Relaxed point defects in BiInS3 (P21/m)

Each is one defect in a periodic cell, named by the atoms that it adds and removes. Nearby atoms may have rearranged, and its site needn't be the most stable one. Unless it was free, the lattice is the bulk crystal's, which may come from another functional.

One S vacancy (Bi10In10S29, charge +2), loosely relaxed in r2SCAN+rVV10:
49
Lattice="-6.5329 7.7746 0.0755 6.8868 0 -9.8574 -6.1791 -3.8873 -9.7064" pbc="T T T"
S -3.069 0.965 -18.065
Bi 1.241 -2.942 -16.174
Bi -5.203 0.976 -16.07
S -1.163 -2.945 -14.805
S -1.156 0.952 -14.744
S 2.174 -0.995 -14.569
S -4.313 -0.958 -14.461
S -4.282 2.951 -14.502
Bi -0.228 -1.021 -13.22
Bi -0.203 2.846 -13.134
Bi -6.698 2.942 -13.13
S 0.785 1.185 -11.418
S 0.954 4.85 -11.281
S 4.105 -1.024 -11.214
S -2.391 -0.919 -11.186
S -5.603 0.945 -11.153
S -8.873 2.919 -11.164
S -2.407 2.985 -11.123
S -5.615 4.888 -11.095
In 5.18 0.951 -9.918
In -1.188 4.869 -9.865
In -7.85 0.958 -9.799
In -1.342 1.025 -9.795
In 2.052 2.946 -9.753
In -7.87 4.877 -9.769
In 2.073 -1.077 -9.633
In -4.434 -0.859 -9.582
In -11.005 2.876 -9.613
In -4.542 2.894 -9.627
S -0.175 -0.911 -8.38
S 3.026 0.965 -8.398
S -0.18 6.788 -8.363
S -6.701 -1.015 -8.346
S -6.755 2.919 -8.26
S -0.173 2.947 -8.336
S -10.03 4.863 -8.256
S -3.444 1.028 -8.177
S -3.556 4.801 -8.02
Bi 0.926 1 -6.359
Bi -5.557 4.828 -6.359
Bi -5.659 0.938 -6.305
S -1.473 0.995 -4.995
S -1.454 4.901 -5.007
S -4.725 2.901 -4.716
S -4.713 6.789 -4.692
Bi -0.548 2.978 -3.432
Bi -7.058 6.885 -3.331
S 0.456 0.736 -1.645
S -2.721 2.892 -1.462

One S vacancy (Bi10In10S29, charge -2), relaxed in r2SCAN+rVV10:
49
Lattice="-6.5329 7.7746 0.0755 6.8868 0 -9.8574 -6.1791 -3.8873 -9.7064" pbc="T T T"
S -3.033 0.948 -18.056
Bi 1.243 -2.923 -16.119
Bi -5.247 0.91 -16.064
S -1.182 0.699 -14.981
S -1.086 -2.955 -14.72
S 2.233 -0.979 -14.492
S -4.276 2.918 -14.485
S -4.334 -1.021 -14.447
Bi -1.055 3.769 -14.31
Bi -0.204 -0.892 -13.171
Bi -6.697 2.888 -13.047
S 4.232 -0.912 -11.286
S -2.344 -1.013 -11.235
S -5.595 0.927 -11.17
S 0.929 0.952 -11.188
S -8.859 2.913 -11.15
S -2.339 2.904 -11.236
S -5.592 4.824 -11.173
S -5.583 -2.864 -11.078
S 0.953 4.948 -11.139
In -1.306 0.986 -9.888
In 5.265 0.988 -9.852
In -1.318 4.842 -9.864
In 2.068 -0.941 -9.75
In -7.793 4.846 -9.766
In -7.795 0.972 -9.742
In -4.374 2.914 -9.666
In 2.049 2.889 -9.739
In -4.459 -0.99 -9.626
In -11.033 2.896 -9.529
S -0.168 -0.971 -8.346
S -3.363 0.932 -8.295
S 3.139 0.988 -8.334
S -6.622 2.883 -8.3
S -0.143 2.945 -8.319
S -3.359 4.903 -8.32
S -6.645 -0.933 -8.194
S -9.901 4.813 -8.174
S -0.169 6.835 -8.238
Bi 0.868 0.893 -6.32
Bi -5.751 4.834 -6.319
Bi -5.7 0.989 -6.131
S -1.477 0.896 -4.994
S -1.433 4.822 -4.997
S -4.688 6.746 -4.727
S -5.363 3.07 -4.377
Bi -0.532 2.823 -3.386
Bi -7.029 6.561 -3.262
S -2.693 2.926 -1.404

One S vacancy (Bi10In10S29, charge +1, atomic moments summing to 0.6 μB), relaxed in r2SCAN+rVV10:
49
Lattice="-6.5329 7.7746 0.0755 6.8868 0 -9.8574 -6.1791 -3.8873 -9.7064" pbc="T T T"
S -3.08 0.971 -18.074
Bi 1.236 -2.936 -16.171
Bi -5.218 0.97 -16.074
S -1.151 -2.928 -14.789
S -1.12 1.001 -14.774
S 2.176 -0.989 -14.563
S -4.332 -0.968 -14.464
S -4.303 2.951 -14.496
Bi -0.229 -0.967 -13.21
Bi -0.158 2.958 -13.202
Bi -6.708 2.939 -13.115
S -5.698 -3.095 -11.289
S 4.125 -0.992 -11.257
S 0.816 1.104 -11.33
S -2.379 -0.948 -11.193
S -5.618 0.944 -11.171
S -2.388 2.955 -11.159
S 0.897 4.846 -11.232
S -8.883 2.915 -11.148
S -5.637 4.884 -11.139
In 5.193 0.952 -9.928
In -7.842 0.968 -9.779
In -1.333 1.007 -9.807
In -7.856 4.866 -9.753
In -1.309 4.871 -9.801
In 2.036 -1.008 -9.711
In 2.034 2.927 -9.743
In -4.467 -0.913 -9.642
In -11.027 2.888 -9.606
In -4.515 2.92 -9.643
S -0.18 -0.94 -8.351
S 3.057 0.969 -8.386
S -6.702 -0.999 -8.324
S -6.726 2.918 -8.265
S -0.174 2.926 -8.307
S -0.186 6.795 -8.341
S -3.451 0.997 -8.237
S -3.521 4.846 -8.17
S -10.017 4.861 -8.246
Bi 0.937 0.975 -6.376
Bi -5.627 0.946 -6.314
Bi -5.623 4.833 -6.249
S -1.449 0.957 -5.005
S -1.455 4.881 -5.01
S -4.682 2.899 -4.685
S -4.696 6.78 -4.661
Bi -0.561 2.95 -3.425
Bi -7.048 6.804 -3.347
S -2.725 2.908 -1.445

One Bi vacancy (Bi9In10S30, charge -3), relaxed in r2SCAN+rVV10:
49
Lattice="-6.5329 7.7746 0.0755 6.8868 0 -9.8574 -6.1791 -3.8873 -9.7064" pbc="T T T"
S -3.101 0.926 -18.062
Bi -5.199 1.146 -16.02
S -1.119 0.954 -14.861
S -1.259 -2.911 -14.753
S -4.368 -0.953 -14.461
S 2.185 -0.999 -14.536
S -4.358 2.94 -14.453
Bi -0.158 -1.07 -13.344
Bi -0.216 2.887 -13.227
Bi -6.68 3.036 -13.248
S 4.152 -0.951 -11.275
S 0.899 4.838 -11.278
S -5.649 -2.936 -11.202
S -2.387 -0.918 -11.198
S -5.624 0.944 -11.154
S 0.894 1.006 -11.221
S -2.363 2.978 -11.177
S -8.919 2.833 -11.117
S -5.673 4.87 -11.138
In 2.006 -0.97 -9.763
In -1.315 0.995 -9.819
In 5.258 0.965 -9.843
In -7.943 4.844 -9.752
In -1.277 4.91 -9.787
In -7.816 0.921 -9.721
In -4.523 2.915 -9.674
In 2.013 2.892 -9.743
In -4.48 -0.991 -9.635
In -11.005 2.927 -9.564
S -0.169 6.773 -8.371
S -6.695 -0.972 -8.277
S -0.181 -0.953 -8.331
S 3.083 0.948 -8.347
S -3.437 1.004 -8.271
S -6.716 2.949 -8.268
S -0.189 2.9 -8.318
S -3.476 4.867 -8.283
S -9.982 4.855 -8.208
Bi 0.924 0.998 -6.365
Bi -5.553 0.767 -6.256
Bi -5.646 4.811 -6.308
S -1.473 0.986 -5.021
S -8.034 4.84 -4.956
S -1.479 4.881 -5.047
S -4.72 2.912 -4.701
S -4.735 6.789 -4.682
Bi -0.555 2.984 -3.417
Bi -7.108 6.808 -3.334
S -2.726 2.873 -1.412

One Bi vacancy (Bi9In10S30, charge -2, atomic moments summing to 0.7 μB), loosely relaxed in r2SCAN+rVV10:
49
Lattice="-6.5329 7.7746 0.0755 6.8868 0 -9.8574 -6.1791 -3.8873 -9.7064" pbc="T T T"
S -3.098 0.941 -18.059
Bi -5.204 1.146 -16.031
S -1.121 0.919 -14.831
S -1.285 -2.919 -14.698
S 2.169 -0.987 -14.524
S -4.384 -0.95 -14.457
S -4.382 2.948 -14.435
Bi -0.15 -1.062 -13.325
Bi -0.201 2.895 -13.207
Bi -6.682 3.007 -13.233
S 4.152 -0.95 -11.277
S 0.9 4.832 -11.283
S -5.647 -2.932 -11.215
S -2.373 -0.919 -11.214
S -5.635 0.96 -11.168
S 0.894 0.988 -11.218
S -2.357 2.972 -11.182
S -8.905 2.84 -11.136
S -5.676 4.862 -11.148
In 5.259 0.968 -9.853
In 2.015 -0.971 -9.753
In -1.316 0.996 -9.817
In -7.935 4.845 -9.753
In -1.283 4.909 -9.792
In -7.82 0.919 -9.727
In -4.512 2.922 -9.673
In 2.02 2.894 -9.737
In -4.472 -0.997 -9.641
In -11.003 2.93 -9.569
S -0.166 6.771 -8.381
S -6.684 -0.969 -8.286
S -0.177 -0.942 -8.33
S -3.45 0.998 -8.275
S 3.093 0.952 -8.339
S -6.713 2.946 -8.276
S -0.183 2.901 -8.314
S -3.471 4.867 -8.273
S -9.972 4.853 -8.214
Bi 0.927 0.995 -6.374
Bi -5.564 0.781 -6.265
Bi -5.651 4.816 -6.324
S -1.468 0.988 -5.03
S -1.479 4.894 -5.04
S -8.033 4.824 -4.949
S -4.723 2.917 -4.716
S -4.739 6.792 -4.686
Bi -0.562 2.973 -3.413
Bi -7.112 6.806 -3.337
S -2.734 2.875 -1.419

One In vacancy (Bi10In9S30, charge -3), relaxed in r2SCAN+rVV10:
49
Lattice="-6.5329 7.7746 0.0755 6.8868 0 -9.8574 -6.1791 -3.8873 -9.7064" pbc="T T T"
S -3.116 0.97 -18.062
Bi 1.288 -2.963 -16.235
Bi -5.4 0.942 -16.2
S -1.083 -2.91 -14.809
S -1.12 1.014 -14.743
S -4.367 2.858 -14.554
S -4.372 -0.936 -14.54
S 2.191 -0.883 -14.496
Bi -0.156 -0.914 -13.197
Bi -6.696 2.929 -13.124
Bi -0.281 3.02 -13.006
S 4.156 -0.808 -11.316
S -2.422 2.715 -11.292
S 1.06 4.867 -11.33
S -5.599 -2.882 -11.174
S -2.356 -1.027 -11.197
S 0.901 0.949 -11.228
S -5.628 0.962 -11.171
S -8.88 2.941 -11.153
S -5.574 4.844 -11.167
In 5.218 0.976 -9.916
In -7.845 0.99 -9.771
In -1.316 0.983 -9.843
In 1.959 2.946 -9.763
In -7.805 4.845 -9.762
In -4.488 -0.985 -9.67
In 2.172 -1.014 -9.725
In -4.386 2.955 -9.652
In -11.097 2.872 -9.619
S -0.159 -0.965 -8.387
S 3.082 1.023 -8.362
S -6.71 -0.974 -8.271
S -3.456 0.936 -8.267
S -0.176 2.824 -8.281
S -6.712 2.885 -8.314
S -0.142 6.935 -8.26
S -9.964 4.816 -8.226
S -3.527 4.85 -8.13
Bi 0.884 0.972 -6.428
Bi -5.608 4.866 -6.341
Bi -5.624 0.999 -6.241
S -1.464 0.952 -5.011
S -1.516 4.867 -4.99
S -4.701 2.948 -4.735
S -8.171 4.86 -4.74
S -4.728 6.728 -4.7
Bi -0.555 2.902 -3.416
Bi -7.145 6.737 -3.219
S -2.701 2.957 -1.42

One interstitial S atom (Bi10In10S31, charge -2), loosely relaxed in r2SCAN+rVV10:
51
Lattice="-6.5329 7.7746 0.0755 6.8868 0 -9.8574 -6.1791 -3.8873 -9.7064" pbc="T T T"
S -3.064 0.818 -18.202
Bi -5.166 1.036 -16.111
Bi 1.496 -2.77 -15.956
S -1.278 -3.005 -15.033
S -1.279 1.069 -15.021
S -4.218 -0.938 -14.515
S -4.293 2.955 -14.392
S 1.528 -0.941 -13.967
Bi -1.009 -0.987 -13.446
Bi -0.255 2.822 -13.297
Bi -6.799 2.948 -13.153
S 4.141 -0.949 -11.356
S 0.869 4.78 -11.353
S -5.642 -3.086 -11.29
S -5.644 1.129 -11.264
S -2.349 2.999 -11.296
S 0.755 0.938 -11.216
S -8.911 2.868 -11.247
S -5.822 4.961 -11.21
S -2.643 -0.96 -10.82
In 5.294 0.946 -9.956
In 2.019 2.839 -9.859
In -4.606 3.089 -9.856
In 1.948 -0.918 -9.833
In -7.789 0.965 -9.822
In -1.376 1.073 -9.761
In -11.1 2.735 -9.754
In -1.327 4.902 -9.846
In -7.921 4.766 -9.696
In -4.167 -0.965 -8.879
S 3.112 0.965 -8.458
S -6.626 -0.987 -8.353
S -3.497 4.988 -8.402
S -0.189 6.749 -8.366
S -0.21 -0.946 -8.26
S -3.446 1.506 -8.306
S -6.72 2.904 -8.285
S -0.128 2.985 -8.322
S -10.003 4.35 -8.229
S -3.396 -0.959 -6.401
Bi 0.996 0.936 -6.394
Bi -5.615 4.763 -6.332
Bi -5.356 0.828 -6.149
S -1.38 4.806 -5.051
S -1.349 1.097 -5
S -7.978 4.714 -5.014
S -4.615 2.891 -4.659
S -4.698 6.752 -4.721
Bi -7.109 6.826 -3.358
Bi -0.371 2.961 -3.345
S -2.655 2.881 -1.511

One interstitial S atom (Bi10In10S31, charge -1, atomic moments summing to 0.7 μB), loosely relaxed in r2SCAN+rVV10:
51
Lattice="-6.5329 7.7746 0.0755 6.8868 0 -9.8574 -6.1791 -3.8873 -9.7064" pbc="T T T"
S -3.07 0.831 -18.171
Bi -5.176 0.983 -16.109
Bi 1.434 -2.829 -16.003
S -1.126 -2.969 -15.006
S -1.259 1.028 -14.897
S -4.226 -0.994 -14.533
S -4.315 2.922 -14.424
S 1.738 -0.945 -14.071
Bi -0.743 -0.983 -13.313
Bi -0.315 2.896 -13.259
Bi -6.776 2.893 -13.147
S 4.183 -0.975 -11.307
S 0.766 0.935 -11.282
S 0.86 4.8 -11.296
S -5.624 -2.998 -11.154
S -5.635 1.091 -11.21
S -8.912 2.871 -11.239
S -2.378 2.982 -11.25
S -5.78 4.934 -11.228
S -2.604 -0.977 -10.972
In 5.255 0.953 -9.911
In 2.019 2.853 -9.861
In 1.966 -0.949 -9.843
In -7.82 0.966 -9.82
In -1.365 1.02 -9.819
In -4.61 3.062 -9.82
In -1.331 4.88 -9.785
In -11.079 2.755 -9.69
In -7.915 4.789 -9.74
In -4.342 -1.081 -9.189
S 3.056 0.948 -8.451
S -0.216 -0.955 -8.352
S -3.526 4.93 -8.351
S -6.679 -0.985 -8.285
S -3.413 1.336 -8.322
S -6.728 2.901 -8.296
S -0.14 2.961 -8.342
S -0.168 6.782 -8.309
S -9.966 4.429 -8.218
S -3.34 -0.663 -6.65
Bi 0.946 0.942 -6.402
Bi -5.674 4.806 -6.342
Bi -5.476 0.871 -6.167
S -1.385 4.776 -5.034
S -8.063 4.868 -4.956
S -1.377 1.075 -4.932
S -4.704 2.945 -4.671
S -4.696 6.764 -4.75
Bi -0.371 2.939 -3.329
Bi -7.075 6.835 -3.321
S -2.666 2.878 -1.5

One interstitial Bi atom (Bi11In10S30, charge +3), loosely relaxed in r2SCAN+rVV10:
51
Lattice="-6.5329 7.7746 0.0755 6.8868 0 -9.8574 -6.1791 -3.8873 -9.7064" pbc="T T T"
S -3.089 0.964 -18.083
Bi 1.05 -2.978 -16.245
Bi -5.25 0.972 -16.117
S -1.248 -2.887 -14.813
S 2.183 -0.968 -14.761
S -1.259 0.963 -14.763
S -4.305 -0.914 -14.459
S -4.402 2.974 -14.541
Bi -0.357 -0.963 -13.168
Bi -6.788 2.948 -13.197
Bi -0.18 2.824 -13.147
S 4.224 -1.007 -11.405
S 0.901 0.974 -11.314
S 0.915 4.8 -11.302
S -5.581 -2.933 -11.198
S -2.324 -0.942 -11.24
S -5.634 0.968 -11.228
S -2.395 2.885 -11.225
S -5.642 4.92 -11.209
S -8.934 2.926 -11.148
In 5.217 0.958 -10.03
In 2.132 -0.997 -9.881
In -1.293 4.832 -9.889
In -4.596 -0.959 -9.768
In -7.878 0.975 -9.812
In -1.277 1.019 -9.848
In 2.065 2.894 -9.756
In -4.529 3.016 -9.757
In -7.849 4.847 -9.815
In -11.062 2.816 -9.657
S 3.1 0.914 -8.453
S -0.156 2.893 -8.363
S -0.185 6.78 -8.422
S -6.77 -0.971 -8.346
S -0.218 -0.952 -8.315
S -3.518 0.947 -8.324
S -6.697 2.964 -8.34
S -10.032 4.899 -8.254
S -3.43 4.873 -8.337
Bi -2.477 -0.966 -6.584
Bi -5.867 0.993 -6.366
Bi 1.125 0.996 -6.368
Bi -5.416 4.806 -6.297
S -1.331 0.967 -5.017
S -7.893 4.861 -4.954
S -1.493 4.862 -5.044
S -4.721 2.801 -4.699
S -4.556 6.779 -4.701
Bi -0.518 3.046 -3.387
Bi -6.877 6.797 -3.276
S -2.731 2.922 -1.501

One interstitial In atom (Bi10In11S30, charge +3), loosely relaxed in r2SCAN+rVV10:
51
Lattice="-6.5329 7.7746 0.0755 6.8868 0 -9.8574 -6.1791 -3.8873 -9.7064" pbc="T T T"
S -3.109 0.977 -18.083
Bi 1.122 -2.973 -16.23
Bi -5.258 0.964 -16.124
S -1.202 -2.889 -14.804
S 2.328 -0.977 -14.836
S -1.21 0.926 -14.796
S -4.335 -0.952 -14.476
S -4.375 2.938 -14.527
Bi -0.326 -0.973 -13.163
Bi -0.204 2.825 -13.181
Bi -6.748 2.949 -13.185
S 4.221 -0.985 -11.397
S -2.305 -0.947 -11.276
S 0.889 1.01 -11.32
S 0.895 4.801 -11.324
S -5.578 -2.93 -11.178
S -5.648 0.923 -11.235
S -2.433 2.884 -11.212
S -5.638 4.925 -11.171
S -8.923 2.947 -11.123
In 5.219 0.967 -10.001
In 2.141 -0.999 -9.881
In -1.289 1.01 -9.852
In -1.301 4.838 -9.901
In -7.873 0.977 -9.788
In 2.048 2.908 -9.771
In -7.846 4.864 -9.784
In -4.599 -0.973 -9.745
In -11.07 2.818 -9.68
In -4.514 3.002 -9.722
S 3.066 0.913 -8.451
S -0.175 2.906 -8.374
S -0.172 6.787 -8.419
S -6.768 -0.975 -8.301
S -0.296 -0.964 -8.253
S -3.465 0.868 -8.281
S -6.676 2.937 -8.331
S -3.419 4.876 -8.323
S -9.976 4.978 -8.185
In -2.453 -0.968 -6.628
Bi -5.789 0.978 -6.356
Bi 1.057 0.984 -6.396
Bi -5.446 4.833 -6.295
S -1.43 0.897 -5.098
S -7.929 4.945 -5.039
S -1.498 4.88 -5.023
S -4.748 2.843 -4.665
S -4.583 6.807 -4.712
Bi -0.54 3.02 -3.417
Bi -6.937 6.805 -3.326
S -2.724 2.929 -1.477

One interstitial In atom (Bi10In11S30, charge +1), relaxed in r2SCAN+rVV10:
51
Lattice="-6.5329 7.7746 0.0755 6.8868 0 -9.8574 -6.1791 -3.8873 -9.7064" pbc="T T T"
S -3.086 0.954 -18.048
Bi 1.103 -2.964 -16.192
Bi -5.255 0.966 -16.067
S -1.211 -2.883 -14.765
S 2.158 -0.965 -14.677
S -1.225 0.963 -14.709
S -4.378 2.967 -14.503
S -4.318 -0.92 -14.415
Bi -0.229 -0.962 -13.145
Bi -6.783 2.932 -13.14
Bi -0.205 2.885 -13.118
S 4.189 -0.994 -11.321
S -5.63 -2.923 -11.183
S -2.349 -0.958 -11.187
S -5.637 0.974 -11.181
S 0.914 0.951 -11.232
S -2.349 2.889 -11.194
S 0.906 4.825 -11.226
S -5.65 4.858 -11.178
S -8.905 2.915 -11.139
In 5.205 0.966 -9.953
In 2.068 -0.968 -9.774
In -7.865 0.978 -9.766
In -1.292 0.991 -9.805
In -7.854 4.849 -9.769
In -1.311 4.841 -9.822
In -4.556 -0.961 -9.734
In 2.049 2.894 -9.707
In -4.532 2.966 -9.695
In -11.052 2.848 -9.613
S 3.115 0.966 -8.351
S -0.199 6.783 -8.356
S -6.747 -0.974 -8.309
S -0.179 -0.957 -8.309
S -3.523 0.976 -8.288
S -0.169 2.893 -8.303
S -6.743 2.962 -8.261
S -10.052 4.845 -8.251
S -3.447 4.874 -8.292
In -2.462 -0.977 -6.592
Bi -5.814 0.989 -6.316
Bi 1.072 0.987 -6.317
Bi -5.496 4.806 -6.259
S -1.37 0.971 -4.977
S -1.497 4.864 -5.044
S -7.959 4.853 -4.924
S -4.695 2.823 -4.692
S -4.613 6.774 -4.648
Bi -0.563 2.997 -3.369
Bi -6.979 6.799 -3.272
S -2.742 2.923 -1.45

One interstitial In atom (Bi10In11S30, charge +2, atomic moments summing to 0.7 μB), relaxed in r2SCAN+rVV10:
51
Lattice="-6.5329 7.7746 0.0755 6.8868 0 -9.8574 -6.1791 -3.8873 -9.7064" pbc="T T T"
S -3.094 0.971 -18.046
Bi 1.1 -2.968 -16.195
Bi -5.255 0.965 -16.067
S -1.21 -2.88 -14.76
S 2.241 -0.969 -14.744
S -1.223 0.944 -14.722
S -4.385 2.964 -14.489
S -4.335 -0.938 -14.416
Bi -0.259 -0.964 -13.138
Bi -6.776 2.937 -13.142
Bi -0.218 2.869 -13.131
S 4.194 -0.988 -11.324
S -5.605 -2.929 -11.165
S -2.319 -0.95 -11.216
S -5.64 0.953 -11.185
S 0.899 0.978 -11.25
S -2.384 2.88 -11.168
S 0.898 4.815 -11.245
S -5.648 4.881 -11.16
S -8.918 2.932 -11.099
In 5.214 0.968 -9.957
In 2.083 -0.98 -9.791
In -7.869 0.971 -9.759
In -1.285 0.994 -9.799
In -1.308 4.843 -9.832
In -7.848 4.861 -9.758
In -4.571 -0.971 -9.737
In 2.044 2.902 -9.71
In -4.525 2.977 -9.691
In -11.062 2.845 -9.61
S 3.099 0.944 -8.374
S -0.188 6.785 -8.359
S -6.752 -0.977 -8.294
S -0.227 -0.961 -8.259
S -3.497 0.907 -8.255
S -0.175 2.899 -8.31
S -6.715 2.952 -8.279
S -3.439 4.869 -8.286
S -10.013 4.919 -8.194
In -2.469 -0.968 -6.59
Bi -5.816 0.985 -6.321
Bi 1.069 0.978 -6.332
Bi -5.475 4.817 -6.259
S -1.405 0.927 -5.017
S -7.958 4.907 -4.972
S -1.501 4.867 -5.025
S -4.733 2.828 -4.661
S -4.604 6.782 -4.653
Bi -0.566 3.002 -3.379
Bi -6.966 6.795 -3.27
S -2.741 2.923 -1.441

S in place of one Bi atom (Bi9In10S31, charge +1), loosely relaxed in r2SCAN+rVV10:
50
Lattice="-6.5329 7.7746 0.0755 6.8868 0 -9.8574 -6.1791 -3.8873 -9.7064" pbc="T T T"
S -3.093 0.985 -18.042
Bi -5.347 1.001 -16.171
S -5.396 4.838 -15.521
S -0.883 -2.903 -15.003
S -1.13 1 -14.772
S 2.086 -1.33 -14.663
S -4.454 3.249 -14.556
S -4.339 -0.924 -14.538
Bi -0.133 2.983 -13.208
Bi -0.304 -0.878 -13.077
Bi -6.86 2.829 -12.954
S 4.153 -0.951 -11.347
S -2.383 -0.95 -11.274
S 0.877 0.91 -11.287
S -5.629 1.048 -11.264
S -2.33 2.936 -11.217
S 0.939 4.867 -11.236
S -5.617 -2.904 -11.145
S -8.883 2.885 -11.125
S -5.71 4.843 -11.12
In 5.206 0.966 -9.908
In -1.3 4.924 -9.852
In 2.044 -0.989 -9.754
In -1.332 0.976 -9.838
In -7.825 0.926 -9.736
In -4.472 2.918 -9.691
In 2.068 2.957 -9.742
In -7.913 4.886 -9.715
In -4.501 -1.063 -9.584
In -11.068 2.941 -9.496
S -0.175 -0.945 -8.352
S 3.057 0.981 -8.388
S -6.715 -0.944 -8.303
S -3.466 0.94 -8.326
S -0.155 2.97 -8.33
S -3.448 4.849 -8.298
S -0.225 6.793 -8.346
S -6.662 2.851 -8.217
S -9.934 4.833 -8.184
Bi -5.702 0.947 -6.405
Bi 0.909 0.97 -6.392
Bi -5.556 4.845 -6.295
S -1.497 0.952 -5.019
S -1.496 4.851 -4.996
S -7.968 4.879 -4.944
S -4.665 2.864 -4.747
S -4.637 6.831 -4.716
Bi -0.537 2.893 -3.444
Bi -7.044 6.822 -3.346
S -2.719 2.912 -1.45

S in place of one In atom (Bi10In9S31, charge +1), loosely relaxed in r2SCAN+rVV10:
50
Lattice="-6.5329 7.7746 0.0755 6.8868 0 -9.8574 -6.1791 -3.8873 -9.7064" pbc="T T T"
S -3.149 0.952 -18.075
Bi 1.279 -2.947 -16.156
Bi -5.352 0.968 -16.125
S -1.084 0.963 -14.866
S -1.136 -2.901 -14.845
S 2.21 -0.96 -14.467
S -4.364 -0.92 -14.49
S -4.393 2.872 -14.473
Bi -0.139 2.922 -13.283
Bi -0.214 -0.959 -13.228
Bi -6.807 2.932 -13.145
S -5.681 -2.928 -11.157
S -2.364 -0.893 -11.188
S 0.902 0.938 -11.234
S -5.646 1.007 -11.162
S -2.299 3.205 -11.176
S 0.722 4.86 -11.235
S -2.299 6.483 -11.164
S -8.952 2.902 -11.099
S -5.68 4.853 -11.134
S -1.477 4.838 -10.101
In 5.27 1.014 -9.798
In -4.507 -0.95 -9.687
In 1.972 -1.02 -9.708
In -1.251 0.933 -9.726
In -7.87 0.983 -9.718
In 2.006 2.879 -9.725
In -7.891 4.86 -9.727
In -4.593 2.925 -9.625
In -11.082 2.934 -9.54
S 3.099 0.901 -8.401
S -3.382 4.831 -8.362
S -0.176 -1.025 -8.261
S -3.434 1.014 -8.333
S -0.162 2.815 -8.301
S -0.181 6.902 -8.281
S -6.694 -0.907 -8.23
S -6.732 2.94 -8.194
S -9.999 4.893 -8.207
Bi 0.945 1.008 -6.402
Bi -5.539 0.932 -6.268
Bi -5.474 4.848 -6.284
S -1.452 1.007 -5.075
S -7.903 4.845 -5.051
S -1.547 4.861 -5.017
S -4.638 2.904 -4.636
S -4.654 6.799 -4.624
Bi -0.574 2.946 -3.428
Bi -7.024 6.833 -3.438
S -2.738 2.873 -1.397

Bi in place of one S atom (Bi11In10S29, charge -1), loosely relaxed in r2SCAN+rVV10:
50
Lattice="-6.5329 7.7746 0.0755 6.8868 0 -9.8574 -6.1791 -3.8873 -9.7064" pbc="T T T"
S -3.094 0.977 -18.053
Bi 1.162 -2.922 -16.174
Bi -5.296 0.945 -16.1
S -1.158 -2.9 -14.776
S -1.121 0.929 -14.786
S 2.184 -0.993 -14.553
S -4.34 -0.958 -14.473
S -4.399 2.919 -14.489
Bi -0.251 2.951 -13.203
Bi -0.196 -0.946 -13.147
Bi -6.781 2.914 -13.105
S 4.202 -0.914 -11.315
S -2.347 -0.981 -11.208
S 0.963 0.881 -11.185
S -5.631 0.993 -11.163
S -2.343 2.858 -11.243
S -5.619 4.828 -11.163
S 0.915 4.852 -11.224
S -5.602 -2.838 -11.132
S -8.899 2.919 -11.116
In 5.238 1.004 -9.907
In -1.315 4.855 -9.893
In -1.278 0.952 -9.827
In -4.514 -0.97 -9.664
In 2.069 -0.979 -9.726
In -7.835 0.992 -9.726
In -4.467 2.907 -9.678
In 2.044 2.898 -9.735
In -7.827 4.863 -9.74
In -11.05 2.907 -9.61
S -3.354 4.847 -8.361
S -0.156 -0.988 -8.319
S -3.426 0.946 -8.293
S 3.123 0.978 -8.334
S -6.674 2.923 -8.262
S -0.162 2.906 -8.34
S -0.178 6.813 -8.337
S -6.726 -0.95 -8.225
S -9.991 4.841 -8.216
Bi 0.939 0.936 -6.343
Bi -5.601 0.989 -6.252
Bi -5.597 4.843 -6.251
Bi -8.456 4.856 -5.224
S -1.472 1.028 -5.02
S -1.504 4.854 -5.03
S -4.671 2.884 -4.653
S -4.67 6.818 -4.661
Bi -0.553 2.934 -3.401
Bi -7.146 6.803 -3.355
S -2.712 2.951 -1.419

Bi in place of one In atom (Bi11In9S30, charge +1, atomic moments summing to 0.7 μB), relaxed in r2SCAN+rVV10:
50
Lattice="-6.5329 7.7746 0.0755 6.8868 0 -9.8574 -6.1791 -3.8873 -9.7064" pbc="T T T"
S -3.11 0.964 -18.091
Bi 1.308 -2.913 -16.152
Bi -5.213 0.952 -16.054
S -1.1 -2.907 -14.838
S -1.126 0.969 -14.822
S -4.321 -0.979 -14.452
S 2.186 -0.96 -14.514
S -4.332 2.924 -14.463
Bi -0.23 -0.961 -13.198
Bi -0.226 2.919 -13.215
Bi -6.746 2.933 -13.131
S 4.108 -0.893 -11.329
S 0.978 4.859 -11.311
S -5.642 -2.925 -11.16
S -2.379 -0.974 -11.208
S -5.645 0.968 -11.173
S 0.873 0.972 -11.238
S -2.427 2.852 -11.245
S -8.896 2.931 -11.133
S -5.633 4.858 -11.148
In 5.226 1.012 -9.9
In -1.324 0.94 -9.812
In -7.856 0.98 -9.758
In 2.049 2.889 -9.755
Bi -1.32 4.87 -9.818
In -4.51 -0.978 -9.672
In 1.987 -0.96 -9.741
In -4.555 2.885 -9.655
In -7.847 4.869 -9.746
In -11.011 2.937 -9.593
S 3.096 0.953 -8.373
S -0.194 -0.974 -8.309
S -3.454 0.969 -8.292
S -0.137 2.838 -8.284
S -0.143 6.891 -8.271
S -6.709 -0.958 -8.246
S -6.746 2.909 -8.242
S -9.973 4.868 -8.198
S -3.552 4.851 -8.227
Bi 0.964 0.949 -6.367
Bi -5.608 0.958 -6.3
Bi -5.655 4.834 -6.293
S -1.457 0.982 -5.046
S -1.454 4.865 -5.033
S -8.046 4.863 -4.94
S -4.713 2.915 -4.684
S -4.7 6.759 -4.673
Bi -0.56 2.931 -3.422
Bi -7.097 6.832 -3.365
S -2.722 2.924 -1.437
